Relaxed point defects in HfZr4O (C2/c)

Each is one defect in a periodic cell, named by the atoms that it adds and removes. Nearby atoms may have rearranged, and its site needn't be the most stable one. Unless it was free, the lattice is the bulk crystal's, which may come from another functional.

One interstitial Si atom (Hf12O12SiZr48), relaxed in r2SCAN with the lattice free:
73
Lattice="5.5633 8.4635 5.9371 -5.5985 8.485 -5.9346 -14.3054 0.0296 -0.0018" pbc="T T T"
Zr -17.068 8.017 -5.002
Hf -6.17 9.228 -4.145
Zr -9.042 8.058 -3.871
Zr -16.195 10.907 -3.892
Zr -12.021 8.994 -3.286
Zr -4.92 11.891 -3.274
Zr -4.86 6.131 -3.235
O -9.984 4.273 -2.965
O -17.092 7.094 -2.956
O -9.959 9.906 -2.949
Zr -7.904 5.148 -2.624
Zr -15.007 8.023 -2.628
Zr -7.964 10.957 -2.57
Zr -3.707 8.928 -2.06
Zr -10.903 11.758 -2.059
Zr -3.703 3.238 -2.018
Zr -10.9 6.105 -2.042
Hf -6.764 2.366 -1.481
Hf -13.898 5.173 -1.469
Hf -13.942 10.871 -1.496
Hf -6.78 13.735 -1.478
Hf -6.738 7.983 -1.442
Zr -2.679 11.755 -0.961
Zr -9.826 3.272 -0.918
Zr -2.659 6.097 -0.909
Zr -9.84 8.933 -0.922
Zr -9.776 14.565 -0.948
Zr -5.64 10.841 -0.376
Zr -12.732 13.674 -0.364
Zr -12.835 2.224 -0.298
Zr -5.639 5.135 -0.306
Zr -12.807 8.025 -0.319
Zr -5.65 16.497 -0.312
O -10.705 1.418 -0.005
O -3.565 4.239 0.009
O -10.747 7.087 -0.016
O -3.582 9.917 -0.024
O -10.733 12.728 -0.017
O -3.615 15.562 0.022
Zr -8.612 0.54 0.318
Zr -1.492 3.365 0.322
Zr -8.676 6.179 0.323
Zr -1.517 8.993 0.317
Zr -8.659 11.862 0.316
Zr -1.748 14.389 0.403
Si -13.957 15.867 0.405
Zr -4.468 2.382 0.927
Zr -11.67 5.237 0.9
Zr -4.484 8.068 0.888
Zr -11.677 10.893 0.906
Zr -4.627 13.705 0.918
Hf -7.557 9.045 1.299
Hf -7.553 3.323 1.471
Hf -0.387 6.168 1.474
Hf -0.386 11.754 1.533
Hf -7.615 14.657 1.497
Zr -3.424 5.244 2.033
Zr -10.622 8.087 2.006
Zr -3.451 10.915 2.011
Zr -10.591 13.682 2.055
Zr -6.409 6.127 2.613
Zr 0.732 8.969 2.684
Zr -6.459 11.74 2.668
O -11.525 4.275 2.944
O -4.356 7.088 2.929
O -11.518 9.906 2.969
Zr -9.479 10.849 3.214
Zr -9.457 5.205 3.253
Zr -2.287 8.026 3.258
Zr 1.842 6.095 3.882
Zr -5.255 8.91 3.898
Hf -8.227 8.124 3.971
Zr 3.039 8.853 5.025
